Relaxed point defects in AgMgGaTe3 (Cm)

Each is one defect in a periodic cell, named by the atoms that it adds and removes. Nearby atoms may have rearranged, and its site needn't be the most stable one. Unless it was free, the lattice is the bulk crystal's, which may come from another functional.

Te in place of one Mg atom (Ag8Ga8Mg7Te25, charge +1, atomic moments summing to 0.6 μB), loosely relaxed in r2SCAN+rVV10:
48
Lattice="2.7591 8.8155 -5.7852 2.7591 -8.8155 -5.7852 -12.0248 0 -5.682" pbc="T T T"
Te -7.163 -2.172 -15.768
Te -7.158 2.162 -15.767
Te -3.247 -0.009 -15.255
Te -3.298 -2.381 -13.627
Te -3.294 2.363 -13.625
Ga -5.953 -2.251 -13.5
Ga -5.948 2.231 -13.497
Te -6.592 -4.485 -12.139
Te -6.517 -0.011 -12.095
Te -6.588 4.467 -12.139
Ag -9.217 -0.004 -11.534
Ag -1.662 -2.204 -11.354
Ag -1.662 2.214 -11.354
Te -2.553 -4.439 -10.055
Te -2.546 4.453 -10.058
Te -2.561 0.003 -10.018
Mg -5.263 -4.444 -9.68
Mg 2.129 -2.188 -9.663
Mg 2.134 2.192 -9.66
Mg -5.256 4.43 -9.683
Mg -5.277 -0.009 -9.578
Te 1.324 -4.405 -8.231
Te -6.029 -2.262 -8.16
Te 1.338 0.001 -8.192
Te -6.028 2.25 -8.164
Te 1.326 4.409 -8.232
Ga -8.625 -2.282 -7.948
Ga -8.623 2.269 -7.947
Ga -1.253 -4.402 -7.831
Ga -1.241 -0.001 -7.814
Ga -1.251 4.401 -7.832
Te -9.346 -0.007 -6.706
Te -1.83 -6.624 -6.41
Te -1.91 -2.198 -6.396
Te -1.905 2.199 -6.394
Te -1.832 6.624 -6.415
Ag 2.724 -4.49 -5.862
Ag 2.728 4.484 -5.866
Ag -4.597 -2.151 -5.767
Ag -4.591 2.182 -5.779
Ag -11.932 -0.004 -5.741
Te 2.058 -2.242 -4.446
Te 2.061 2.236 -4.445
Te -5.399 0.016 -4.303
Mg -0.645 -2.194 -3.893
Mg -0.642 2.198 -3.888
Te -1.425 0.001 -2.409
Ga -4.022 0.001 -2.123

Ag in place of one Te atom (Ag9Ga8Mg8Te23, charge +3), loosely relaxed in r2SCAN+rVV10:
48
Lattice="2.7591 8.8155 -5.7852 2.7591 -8.8155 -5.7852 -12.0248 0 -5.682" pbc="T T T"
Te -7.114 -2.151 -15.739
Te -7.109 2.163 -15.742
Mg -4.118 0.001 -15.247
Te -3.299 -2.178 -13.812
Te -3.297 2.181 -13.816
Ga -5.892 -2.288 -13.459
Ga -5.89 2.291 -13.46
Ga 1.933 -0.002 -12.896
Te -6.63 -4.441 -12.073
Te -6.549 0.002 -12.134
Te -6.627 4.444 -12.073
Ag -9.208 0.008 -11.519
Ag -1.892 -2.283 -11.41
Ag -1.895 2.273 -11.413
Te -2.523 -4.578 -10.027
Te -2.547 -0.004 -10.049
Te -2.523 4.569 -10.027
Mg -5.232 -4.583 -9.661
Mg -5.261 0.003 -9.704
Mg -5.231 4.59 -9.659
Mg 2.165 -2.209 -9.616
Mg 2.17 2.198 -9.614
Te -6.156 -2.276 -8.32
Te -6.157 2.282 -8.32
Te 1.369 -0.005 -8.183
Te 1.387 -4.404 -8.132
Te 1.391 4.396 -8.132
Ga -1.203 -0.002 -7.87
Ga -1.175 -4.41 -7.824
Ga -8.771 -2.299 -7.847
Ga -8.771 2.303 -7.847
Ga -1.171 4.403 -7.827
Ag -6.007 0.001 -6.637
Te -1.86 -2.185 -6.413
Te -8.951 0.002 -6.381
Te -1.857 2.181 -6.413
Te -1.939 -6.588 -6.336
Te -1.94 6.581 -6.34
Ag -4.534 -2.492 -6.163
Ag -4.531 2.485 -6.163
Ag 2.708 -4.409 -5.714
Ag 2.713 4.425 -5.714
Ag -11.675 0.004 -5.627
Te 1.984 -2.159 -4.365
Te 1.984 2.174 -4.368
Mg -0.708 -2.249 -3.862
Mg -0.707 2.24 -3.861
Te -1.235 -0.004 -2.295

Ag in place of one Te atom (Ag9Ga8Mg8Te23, charge -3), relaxed in r2SCAN+rVV10:
48
Lattice="2.7591 8.8155 -5.7852 2.7591 -8.8155 -5.7852 -12.0248 0 -5.682" pbc="T T T"
Mg -2.574 -0.003 -15.316
Te -3.484 -2.241 -13.971
Te -3.503 2.225 -13.973
Ga -6.257 -2.045 -13.321
Ga -6.322 2.05 -13.32
Ag -7.584 -0.027 -12.388
Ag -4.878 0.05 -12.25
Te -6.613 -4.471 -12.12
Te -6.607 4.477 -12.118
Ag -1.953 -2.166 -11.617
Ag 5.438 0.007 -11.568
Ag -1.961 2.168 -11.625
Te -2.993 0 -10.174
Te -9.94 -6.498 -10.047
Te -2.611 -4.399 -10.017
Te -9.863 -1.946 -10.04
Te -9.861 1.967 -10.045
Te -2.606 4.397 -10.017
Te -9.936 6.519 -10.038
Mg -5.735 -0.01 -9.722
Mg -5.359 -4.413 -9.624
Mg 2.177 -2.09 -9.592
Mg 2.173 2.086 -9.599
Mg -5.352 4.396 -9.624
Te 1.31 -4.389 -8.209
Ga -0.946 0 -8.23
Te 1.314 4.383 -8.206
Te -6.122 -2.21 -8.096
Te -6.125 2.197 -8.099
Ga -1.293 -4.412 -7.768
Te 1.907 -0.001 -7.814
Ga -1.29 4.406 -7.767
Ga -8.741 -2.192 -7.735
Ga -8.744 2.197 -7.737
Te -1.858 -2.22 -6.392
Te -1.864 2.218 -6.391
Te -1.954 -6.667 -6.335
Te -9.339 0.003 -6.283
Te -1.946 6.662 -6.33
Ag 2.703 -4.224 -5.78
Ag 2.713 4.253 -5.771
Ag -4.554 -2.229 -5.747
Ag -4.561 2.227 -5.749
Te -5.359 -0.002 -4.265
Mg -0.564 -2.251 -3.921
Mg -0.563 2.246 -3.923
Te -1.434 -0.001 -2.453
Ga -4.029 -0.003 -2.042

Ag in place of one Te atom (Ag9Ga8Mg8Te23, charge +2, atomic moments summing to 0.6 μB), relaxed in r2SCAN+rVV10:
48
Lattice="2.7591 8.8155 -5.7852 2.7591 -8.8155 -5.7852 -12.0248 0 -5.682" pbc="T T T"
Te -7.138 -2.119 -15.754
Te -7.131 2.127 -15.753
Mg -4.289 0.002 -15.267
Te -3.326 -2.147 -13.842
Te -3.32 2.147 -13.841
Ga -5.915 -2.293 -13.476
Ga -5.909 2.296 -13.474
Ga 2.286 -0.005 -12.232
Te -6.62 -4.462 -12.091
Te -6.575 0.002 -12.134
Te -6.618 4.466 -12.091
Ag -1.89 -2.285 -11.445
Ag -1.88 2.273 -11.446
Te -2.522 -0.004 -10.056
Te -2.542 -4.552 -10.03
Te -2.54 4.54 -10.03
Mg -5.242 -4.598 -9.658
Mg 2.09 -2.221 -9.711
Mg -5.233 0.003 -9.724
Mg 2.099 2.219 -9.704
Mg -5.24 4.601 -9.657
Te -6.124 -2.269 -8.319
Te -6.125 2.273 -8.316
Te 1.364 -0.002 -8.224
Te 1.371 -4.376 -8.134
Te 1.372 4.376 -8.135
Ga -8.746 -2.272 -7.87
Ga -1.2 -0.003 -7.852
Ga -8.747 2.276 -7.869
Ga -1.201 -4.403 -7.807
Ga -1.201 4.398 -7.806
Ag -5.977 0 -6.591
Te -1.959 -6.519 -6.396
Te -1.852 -2.166 -6.399
Te -8.911 0.002 -6.366
Te -1.848 2.161 -6.398
Te -1.969 6.514 -6.402
Ag -4.525 -2.494 -6.129
Ag -4.521 2.486 -6.129
Ag 2.767 0.007 -5.856
Ag 2.72 -4.453 -5.73
Ag -11.68 0.002 -5.75
Ag 2.723 4.465 -5.734
Te 1.999 -2.189 -4.385
Te 1.999 2.202 -4.386
Mg -0.699 -2.25 -3.835
Mg -0.698 2.249 -3.832
Te -1.231 -0.002 -2.357

Ag in place of one Te atom (Ag9Ga8Mg8Te23, charge -2, atomic moments summing to 0.6 μB), loosely relaxed in r2SCAN+rVV10:
48
Lattice="2.7591 8.8155 -5.7852 2.7591 -8.8155 -5.7852 -12.0248 0 -5.682" pbc="T T T"
Te -7.149 -2.219 -15.672
Mg -2.578 -0.027 -15.328
Te -3.584 2.144 -13.933
Ga -6.461 2.054 -13.346
Ga -6.09 -2.077 -13.207
Ag -7.66 -0.049 -12.406
Ag -4.907 0.099 -12.222
Te -6.657 4.512 -12.154
Te -6.587 -4.511 -12.095
Ag -1.921 -2.199 -11.602
Ag -1.982 2.156 -11.626
Ag 5.451 -0.003 -11.544
Te -9.802 -1.892 -10.11
Te -2.832 -0.029 -10.1
Te -9.868 2.008 -10.068
Te -2.631 -4.421 -10.043
Te -2.589 4.389 -10.046
Mg 2.137 2.164 -9.66
Mg -5.348 4.377 -9.683
Mg -5.369 -4.505 -9.581
Mg 2.165 -2.096 -9.623
Mg -5.608 -0.094 -9.646
Te 1.314 -4.38 -8.23
Te -6.115 2.173 -8.154
Te 1.351 4.432 -8.192
Te -6.173 6.531 -8.169
Te -6.108 -2.284 -8.083
Ga -1.089 0.006 -7.974
Te 1.703 0.04 -7.932
Ga -1.286 -4.431 -7.823
Ga -8.731 -2.175 -7.778
Ga -8.731 2.175 -7.765
Ga -1.257 4.434 -7.814
Te -1.98 -6.645 -6.377
Te -1.869 -2.233 -6.39
Te -1.865 2.241 -6.386
Te -1.927 6.652 -6.358
Te -9.339 -0.004 -6.298
Ag 2.717 -4.204 -5.81
Ag -4.576 2.22 -5.805
Ag -4.559 -2.212 -5.738
Ag 2.679 4.351 -5.706
Te 2.054 -6.479 -4.407
Te -5.36 0.012 -4.279
Mg -0.506 -2.208 -3.931
Mg -0.551 2.231 -3.893
Te -1.422 -0.005 -2.434
Ga -4.022 0.002 -2.062

Ag in place of one Mg atom (Ag9Ga8Mg7Te24, charge -1), relaxed in r2SCAN+rVV10:
48
Lattice="2.7591 8.8155 -5.7852 2.7591 -8.8155 -5.7852 -12.0248 0 -5.682" pbc="T T T"
Te -7.203 -2.197 -15.773
Te -7.207 2.2 -15.774
Te -3.291 -2.202 -13.908
Te -3.291 2.179 -13.917
Ga -5.849 -2.231 -13.563
Ga -5.848 2.225 -13.567
Te -6.538 -4.438 -12.125
Te -6.524 -0.003 -12.139
Te -6.541 4.428 -12.13
Ag -1.854 -2.207 -11.554
Ag -1.861 2.225 -11.563
Ag -9.23 -4.427 -11.505
Ag -9.215 0.001 -11.501
Ag -9.235 4.429 -11.507
Te -2.582 -4.407 -10.054
Te -2.573 0.008 -10.061
Te -2.591 4.419 -10.057
Mg 2.104 -2.205 -9.673
Mg 2.1 2.205 -9.673
Mg -5.313 -4.442 -9.592
Mg -5.302 -0.007 -9.615
Mg -5.322 4.424 -9.594
Te 1.331 -4.413 -8.191
Te 1.329 -0.001 -8.183
Te 1.323 4.411 -8.192
Te -6.07 -2.21 -8.132
Te -6.07 2.194 -8.128
Ga -1.264 -4.421 -7.842
Ga -8.671 -2.164 -7.78
Ga -1.265 -0.001 -7.843
Ga -8.671 2.155 -7.777
Ga -1.272 4.419 -7.846
Te -1.908 -6.622 -6.401
Te -1.899 -2.21 -6.399
Te -1.901 2.209 -6.399
Te -1.906 6.622 -6.401
Te -9.31 -0.006 -6.336
Ag -4.592 -2.182 -5.759
Ag -4.594 2.192 -5.752
Ag -11.984 0.002 -5.713
Te 2.065 -2.211 -4.341
Te -5.362 0.003 -4.293
Te 2.068 2.213 -4.34
Mg -0.65 -2.195 -3.881
Ag -8.08 -0.02 -3.865
Mg -0.647 2.193 -3.883
Te -1.426 0 -2.392
Ga -4.034 0 -2.122

Ag in place of one Ga atom (Ag9Ga7Mg8Te24, charge -2), relaxed in r2SCAN+rVV10:
48
Lattice="2.7591 8.8155 -5.7852 2.7591 -8.8155 -5.7852 -12.0248 0 -5.682" pbc="T T T"
Te -3.303 -2.162 -13.897
Te -3.303 2.158 -13.903
Ga -5.893 -2.205 -13.577
Ga -5.892 2.201 -13.578
Te -6.511 -4.45 -12.148
Te -6.55 -0.001 -12.117
Te -6.513 4.445 -12.149
Ag -9.205 -4.483 -11.509
Ag -1.854 -2.273 -11.505
Ag -1.863 2.277 -11.508
Ag -9.208 4.488 -11.507
Te 4.789 -2.164 -10.087
Te -2.544 0.001 -10.067
Te 4.79 2.168 -10.089
Te -2.573 -4.463 -10.012
Te -2.58 4.464 -10.008
Mg 2.043 -2.285 -9.654
Mg 2.043 2.27 -9.659
Mg -5.276 -4.483 -9.622
Mg -5.25 -0.003 -9.626
Mg -5.282 4.48 -9.621
Te 1.311 -4.466 -8.154
Te -6.048 -2.239 -8.215
Te 1.318 -0.007 -8.224
Te -6.048 2.232 -8.216
Te 1.313 4.449 -8.155
Ga -1.295 -4.435 -7.75
Ga -8.633 -2.189 -7.846
Ga -1.274 -0.005 -7.811
Ga -8.633 2.182 -7.845
Ga -1.295 4.426 -7.75
Te -1.906 -2.186 -6.385
Te -9.272 -0.002 -6.391
Te -1.907 2.176 -6.382
Te -1.944 -6.512 -6.317
Te -1.936 6.506 -6.316
Ag -4.63 -2.18 -5.821
Ag -11.962 0.002 -5.751
Ag 2.755 0 -5.844
Ag -4.632 2.177 -5.823
Te 2.083 -2.246 -4.383
Te -5.356 -0.001 -4.366
Te 2.084 2.246 -4.383
Mg -0.64 -2.15 -3.852
Mg -7.97 -0.004 -3.899
Mg -0.639 2.135 -3.853
Te -1.348 -0.007 -2.408
Ag -4.068 -0.002 -1.961

Ag in place of one Ga atom (Ag9Ga7Mg8Te24, charge -1, atomic moments summing to 0.7 μB), relaxed in r2SCAN+rVV10:
48
Lattice="2.7591 8.8155 -5.7852 2.7591 -8.8155 -5.7852 -12.0248 0 -5.682" pbc="T T T"
Te -3.301 -2.181 -13.896
Te -3.297 2.161 -13.903
Ga -5.896 -2.2 -13.583
Ga -5.892 2.192 -13.583
Ag 1.434 0.012 -13.488
Te -6.516 -4.437 -12.156
Te -6.514 4.427 -12.152
Te -6.552 -0.003 -12.128
Ag -9.198 -4.472 -11.501
Ag -1.865 -2.289 -11.497
Ag -1.868 2.282 -11.502
Ag -9.198 4.477 -11.497
Te 4.802 -2.168 -10.1
Te -2.557 -0.002 -10.079
Te 4.804 2.174 -10.099
Te -2.569 -4.526 -10.015
Te -2.569 4.521 -10.022
Mg -5.297 -4.478 -9.631
Mg 2.065 -2.275 -9.644
Mg -5.268 -0.008 -9.644
Mg 2.07 2.268 -9.635
Mg -5.295 4.461 -9.626
Te -6.063 -2.232 -8.214
Te 1.331 -0.006 -8.216
Te -6.061 2.212 -8.206
Te 1.326 -4.459 -8.15
Te 1.327 4.454 -8.146
Ga -8.655 -2.2 -7.842
Ga -1.256 -0.002 -7.838
Ga -8.655 2.188 -7.84
Ga -1.269 4.445 -7.754
Ga -1.268 -4.443 -7.748
Te -1.899 -2.181 -6.401
Te -9.29 -0.006 -6.399
Te -1.893 2.182 -6.403
Te -1.943 -6.498 -6.289
Te -1.945 6.506 -6.302
Ag -4.624 -2.159 -5.846
Ag -11.974 0.004 -5.75
Ag 2.762 0.001 -5.836
Ag -4.613 2.162 -5.842
Te 2.079 -2.241 -4.383
Te 2.082 2.242 -4.383
Te -5.347 -0.002 -4.327
Mg -0.64 -2.151 -3.852
Mg -8.02 -0.015 -3.898
Mg -0.637 2.145 -3.853
Te -1.365 -0.001 -2.414

Mg in place of one Te atom (Ag8Ga8Mg9Te23, charge +2), relaxed in r2SCAN+rVV10:
48
Lattice="2.7591 8.8155 -5.7852 2.7591 -8.8155 -5.7852 -12.0248 0 -5.682" pbc="T T T"
Te -7.056 -2.13 -15.765
Te -7.074 2.144 -15.75
Mg -4.477 0.033 -15.36
Te -3.308 -2.157 -13.97
Te -3.285 2.092 -13.891
Ga -5.855 2.308 -13.464
Ga -5.983 -2.236 -13.408
Te -6.51 -4.476 -12.101
Te -6.524 0.028 -12.064
Te -6.574 4.482 -12.127
Ag -1.72 -2.205 -11.613
Ag -9.198 -4.456 -11.463
Ag -9.229 -0.021 -11.495
Ag -1.781 2.383 -11.536
Te -2.463 0.078 -10.151
Te -9.931 2.219 -10.063
Te -2.556 -4.377 -10.028
Te -2.617 4.595 -9.859
Mg 2.177 2.203 -9.741
Mg -5.272 -4.516 -9.585
Mg -5.161 -0.063 -9.617
Mg -5.411 4.353 -9.619
Mg 2.222 -2.182 -9.526
Mg -3.258 7.117 -8.657
Te 1.42 -4.417 -8.157
Te -6.065 -2.256 -8.193
Te 1.392 0.057 -8.193
Te -6.035 2.13 -8.158
Te 1.405 4.406 -8.231
Ga -8.663 -2.212 -7.87
Ga -1.197 -0.006 -7.908
Ga -8.634 2.213 -7.86
Ga -1.165 -4.367 -7.838
Ga -1.121 4.343 -7.656
Te -1.872 -6.515 -6.43
Te -1.784 -2.16 -6.406
Te -9.122 -0.001 -6.421
Te -1.813 2.114 -6.361
Te -1.736 6.523 -6.267
Ag -4.412 -2.682 -6.098
Ag -4.435 2.661 -6.042
Ag -11.878 0.041 -5.878
Ag 2.751 4.448 -5.82
Te 2.043 -2.234 -4.377
Mg -0.655 -2.113 -3.818
Mg -0.59 2.176 -3.816
Te -1.547 0.05 -2.384
Ga -4.232 0.205 -2.447

Mg in place of one Te atom (Ag8Ga8Mg9Te23, charge +4), relaxed in r2SCAN+rVV10:
48
Lattice="2.7591 8.8155 -5.7852 2.7591 -8.8155 -5.7852 -12.0248 0 -5.682" pbc="T T T"
Te -7.107 -2.136 -15.815
Te -7.117 2.085 -15.793
Mg -4.374 -0.049 -15.321
Te -3.297 2.106 -13.97
Te -3.457 -2.306 -13.936
Ga -5.874 2.289 -13.527
Ga -6.183 -2.249 -13.4
Ga 2.042 0.204 -12.944
Te -6.617 4.451 -12.201
Te -6.612 -4.507 -12.124
Te -6.513 0.038 -12.086
Ag -1.86 -2.115 -11.586
Ag -9.186 -0.045 -11.56
Ag -1.855 2.3 -11.634
Ag -9.272 -4.481 -11.404
Ag -9.255 4.391 -11.397
Te -2.551 -4.351 -10.073
Te -2.526 0.127 -10.125
Te -9.914 2.134 -10.063
Te -2.664 4.563 -9.967
Mg -5.287 -4.51 -9.675
Mg -5.518 4.249 -9.695
Mg -5.222 -0.087 -9.608
Mg 2.193 2.301 -9.638
Mg 2.22 -2.091 -9.485
Mg -3.543 6.776 -8.571
Te 1.437 -4.34 -8.158
Te -6.091 -2.303 -8.249
Te 1.366 0.126 -8.192
Te -6.077 2.095 -8.153
Te 1.437 4.497 -8.147
Ga -1.128 -4.265 -7.935
Ga -8.669 -2.221 -7.874
Ga -1.208 0.043 -7.928
Ga -8.666 2.19 -7.838
Ga -1.097 4.315 -7.839
Te -1.883 -6.428 -6.387
Te -1.827 -2.131 -6.447
Te -8.996 -0.037 -6.361
Te -1.836 2.203 -6.405
Te -1.796 6.694 -6.368
Ag -4.436 -2.706 -6.178
Ag -4.455 2.72 -6.11
Ag -11.712 0.007 -5.836
Te 2.072 -2.204 -4.399
Mg -0.61 -2.196 -3.938
Mg -0.555 2.377 -3.928
Te -1.217 0.094 -2.464

Mg in place of one Te atom (Ag8Ga8Mg9Te23, charge -2), loosely relaxed in r2SCAN+rVV10:
48
Lattice="2.7591 8.8155 -5.7852 2.7591 -8.8155 -5.7852 -12.0248 0 -5.682" pbc="T T T"
Te -3.473 2.166 -14.074
Ga -6.525 -1.686 -13.205
Ga -6.611 1.629 -13.143
Mg -4.209 -0.007 -12.521
Te -6.439 -4.344 -12.106
Te -6.425 4.338 -12.115
Ag -1.983 -2.129 -11.7
Ag -1.989 2.134 -11.71
Ag -9.11 -4.44 -11.606
Ag -9.096 4.433 -11.629
Ag 5.416 0.005 -11.546
Te -2.55 -4.385 -10.082
Te -2.904 0.007 -10.093
Te -2.547 4.391 -10.086
Te -9.837 -6.546 -9.97
Te -9.846 6.534 -10.006
Te -9.99 -2.406 -9.907
Te -9.984 2.419 -9.908
Mg -5.636 0.017 -9.756
Mg 2.255 -2.183 -9.706
Mg 2.257 2.183 -9.721
Mg -5.271 -4.419 -9.597
Mg -5.268 4.412 -9.609
Te -6.204 6.645 -8.295
Te 1.321 -4.369 -8.199
Te -6.112 -2.187 -8.162
Ga -0.738 0.004 -8.208
Te 1.323 4.367 -8.213
Te -6.11 2.202 -8.144
Te 2.132 0.006 -7.992
Ga -1.277 -4.391 -7.811
Ga -1.273 4.397 -7.816
Ga -8.701 -2.257 -7.66
Ga -8.701 2.259 -7.66
Te -1.826 -2.172 -6.464
Te -1.823 2.181 -6.464
Te -1.953 -6.647 -6.382
Te -9.36 0.001 -6.353
Te -1.947 6.648 -6.376
Ag -4.528 -2.228 -5.83
Ag -4.521 2.231 -5.816
Ag 2.299 0.007 -5.269
Te -5.247 -0.001 -4.335
Mg -0.719 -2.246 -3.922
Mg -7.96 0.008 -3.91
Mg -0.715 2.252 -3.92
Te -1.422 0.003 -2.434
Ga -4.017 0 -2.059

Mg in place of one Te atom (Ag8Ga8Mg9Te23, charge -4), loosely relaxed in r2SCAN+rVV10:
48
Lattice="2.7591 8.8155 -5.7852 2.7591 -8.8155 -5.7852 -12.0248 0 -5.682" pbc="T T T"
Ga -5.829 1.933 -13.651
Ga -5.814 -1.935 -13.636
Mg -7.163 -0.002 -12.542
Te -6.453 -4.209 -12.143
Te -6.443 4.207 -12.143
Ag -9.158 -4.154 -11.689
Ag -9.146 4.163 -11.677
Ag -1.946 -2.005 -11.569
Ag 5.469 0.002 -11.558
Ag -1.944 2.007 -11.579
Ag -8.774 0.006 -10.553
Te -3.398 0.006 -10.319
Te -9.815 -6.413 -10.223
Te -9.808 6.421 -10.212
Te -2.532 -4.323 -10.021
Te -2.524 4.322 -10.018
Mg -6.167 0 -9.787
Mg -5.276 -4.244 -9.628
Mg 2.354 -2.057 -9.592
Mg 2.349 2.062 -9.588
Mg -5.267 4.241 -9.626
Ga -1.087 -0.001 -8.76
Te -5.956 -6.532 -8.29
Te 1.271 -4.318 -8.271
Te 1.28 4.327 -8.26
Te -5.945 6.532 -8.287
Te -6.116 -2.188 -7.98
Te -6.117 2.189 -7.978
Te 2.106 0 -7.793
Ga -1.31 -4.363 -7.731
Ga -1.304 4.367 -7.728
Ga -8.706 -2.321 -7.578
Ga -8.708 2.317 -7.574
Te -1.857 -2.128 -6.477
Te -1.85 2.132 -6.473
Te -1.915 -6.658 -6.276
Te -9.326 -0.003 -6.291
Te -1.913 6.663 -6.274
Ag -4.503 -2.272 -5.684
Ag -4.495 2.276 -5.689
Te -5.248 0.004 -4.259
Te 1.953 -2.304 -4.118
Te 1.951 2.311 -4.113
Mg -0.786 -2.247 -3.924
Mg -0.787 2.251 -3.92
Mg -7.98 0.001 -3.842
Te -1.459 0.001 -2.427
Ga -4.039 0.001 -1.979

Mg in place of one Te atom (Ag8Ga8Mg9Te23, charge +1, atomic moments summing to 0.6 μB), relaxed in r2SCAN+rVV10:
48
Lattice="2.7591 8.8155 -5.7852 2.7591 -8.8155 -5.7852 -12.0248 0 -5.682" pbc="T T T"
Te -7.016 -2.091 -15.729
Te -7.104 2.114 -15.705
Mg -4.775 -0.015 -15.178
Te -3.196 -2.075 -13.983
Te -3.309 2.072 -13.904
Ga -5.863 2.401 -13.402
Ga -5.894 -2.423 -13.304
Te -6.442 0.08 -12.142
Te -6.585 4.575 -12.088
Te -6.658 -4.699 -12.02
Ag -1.733 -2.235 -11.55
Ag -1.779 2.299 -11.578
Ag -9.124 0.006 -11.533
Te -2.471 0.05 -10.113
Te -2.584 -4.421 -10.027
Te -9.932 -2.182 -10.046
Te -9.889 2.198 -10.038
Te -2.591 4.529 -9.928
Mg -5.194 -0.001 -9.66
Mg 2.156 2.183 -9.733
Mg -5.311 -4.56 -9.596
Mg 2.251 -2.151 -9.636
Mg -5.398 4.412 -9.581
Mg -3.25 7.168 -8.88
Te 1.4 -4.365 -8.213
Te -6.053 -2.237 -8.244
Te 1.405 0.027 -8.19
Te -6.055 2.16 -8.151
Te 1.428 4.406 -8.228
Ga -1.18 -0.007 -7.888
Ga -1.183 -4.368 -7.845
Ga -8.645 -2.155 -7.823
Ga -8.663 2.106 -7.779
Ga -1.118 4.381 -7.71
Te -1.859 -6.537 -6.448
Te -1.797 -2.163 -6.386
Te -1.782 2.15 -6.372
Te -1.772 6.568 -6.36
Te -9.04 -0.044 -6.262
Ag -4.453 -2.619 -6.099
Ag -4.415 2.628 -6.041
Ag -11.826 0.059 -5.939
Ag 2.652 -4.479 -5.761
Ag 2.729 4.476 -5.775
Mg -0.604 -2.114 -3.822
Mg -0.553 2.204 -3.825
Ga -4.201 0.245 -2.552
Te -1.514 0.064 -2.417

Mg in place of one Te atom (Ag8Ga8Mg9Te23, charge +3, atomic moments summing to 0.6 μB), relaxed in r2SCAN+rVV10:
48
Lattice="2.7591 8.8155 -5.7852 2.7591 -8.8155 -5.7852 -12.0248 0 -5.682" pbc="T T T"
Te -7.076 -2.076 -15.831
Te -7.146 2.076 -15.83
Mg -4.511 -0.023 -15.361
Te -3.334 2.091 -13.984
Ga -5.909 2.294 -13.547
Ga -6.112 -2.248 -13.426
Te -6.594 -4.502 -12.155
Ga 2.405 0.174 -12.166
Te -6.63 4.468 -12.223
Te -6.544 0.033 -12.103
Ag -1.862 -2.185 -11.592
Ag -1.879 2.299 -11.632
Ag -9.269 4.434 -11.4
Te -2.586 -4.391 -10.062
Te -2.505 0.088 -10.142
Te -9.92 2.166 -10.075
Te -2.646 4.567 -9.959
Mg -5.31 -4.516 -9.673
Mg 2.107 2.354 -9.73
Mg -5.481 4.308 -9.727
Mg 2.203 -2.089 -9.562
Mg -5.203 -0.071 -9.646
Mg -3.425 6.844 -8.558
Te -6.079 -2.283 -8.26
Te 1.411 -4.324 -8.188
Te 1.36 0.139 -8.244
Te -6.047 2.132 -8.204
Te -6.163 6.583 -8.215
Te 1.404 4.481 -8.135
Ga -1.168 -4.304 -7.902
Ga -8.666 -2.198 -7.897
Ga -1.213 0.014 -7.914
Ga -8.637 2.186 -7.868
Ga -1.138 4.293 -7.773
Te -1.943 -6.402 -6.437
Te -1.808 -2.138 -6.431
Te -8.93 -0.019 -6.357
Te -1.834 2.144 -6.385
Te -1.836 6.502 -6.335
Ag -4.43 -2.683 -6.172
Ag -4.451 2.705 -6.112
Ag -11.683 0.045 -6.009
Ag 2.785 -0.032 -5.896
Ag 2.753 -4.496 -5.777
Te 2.071 -2.224 -4.423
Mg -0.614 -2.184 -3.886
Mg -0.571 2.325 -3.868
Te -1.354 0.07 -2.512

Mg in place of one Te atom (Ag8Ga8Mg9Te23, charge -3, atomic moments summing to 0.5 μB), loosely relaxed in r2SCAN+rVV10:
48
Lattice="2.7591 8.8155 -5.7852 2.7591 -8.8155 -5.7852 -12.0248 0 -5.682" pbc="T T T"
Ag -6.528 0 -17.102
Te -7.039 -2.249 -15.521
Te -7.043 2.253 -15.524
Mg -7.512 -0.001 -13.68
Ga -5.667 -1.953 -12.937
Ga -5.683 1.959 -12.942
Te -6.445 -4.462 -12.033
Te -6.443 4.468 -12.029
Ag -9.156 -4.375 -11.451
Ag -1.863 -2.033 -11.483
Ag -1.86 2.029 -11.483
Ag -9.154 4.379 -11.45
Ag -8.863 -0.001 -11.286
Mg -6.18 0.002 -10.68
Te -3.368 0 -10.355
Te -2.505 -4.382 -10.048
Te -2.499 4.382 -10.048
Te -9.974 -2.209 -9.92
Te -9.973 2.212 -9.921
Mg -5.213 -8.81 -9.554
Mg 2.239 -2.204 -9.578
Mg 2.235 2.203 -9.577
Mg -5.235 -4.313 -9.525
Mg -5.227 4.31 -9.523
Ga -1.331 0.005 -8.523
Te -6.089 -1.999 -8.281
Te -6.091 1.999 -8.281
Te -5.936 6.554 -8.157
Te -5.946 -6.55 -8.149
Te 1.344 -4.435 -8.116
Te 1.346 4.438 -8.119
Te 1.604 -0.002 -7.999
Ga -1.282 -4.409 -7.757
Ga -1.278 4.412 -7.755
Ga -8.607 -2.21 -7.695
Ga -8.61 2.213 -7.694
Te -1.89 -2.203 -6.44
Te -1.889 2.209 -6.436
Te -1.879 -6.659 -6.291
Te -9.307 0.001 -6.275
Te -1.878 6.661 -6.291
Ag -4.625 -2.233 -5.883
Ag -4.624 2.238 -5.886
Te -5.239 0.003 -4.275
Mg -0.703 -2.213 -3.921
Mg -0.701 2.218 -3.917
Te -1.38 0.001 -2.339
Ga -3.984 0.001 -2.004
